Relaxed crystal structures

Cd4TeSeS2 (I-42m), relaxed in r2SCAN:
{"group": "I-42m", "cell": {"a": 6.119, "c": 12.177}, "sites": [["Cd", "8i", 0.2393, 0.2393, 0.3645], ["Te", "2a", 0, 0, 0], ["Se", "2b", 0, 0, 0.5], ["S", "4d", 0, 0.5, 0.25]]}

Li2CdGeTe4 (I-42m), relaxed in r2SCAN:
{"group": "I-42m", "cell": {"a": 6.282, "c": 12.643}, "sites": [["Li", "4d", 0, 0.5, 0.25], ["Cd", "2a", 0, 0, 0], ["Ge", "2b", 0, 0, 0.5], ["Te", "8i", 0.2316, 0.2316, 0.3739]]}
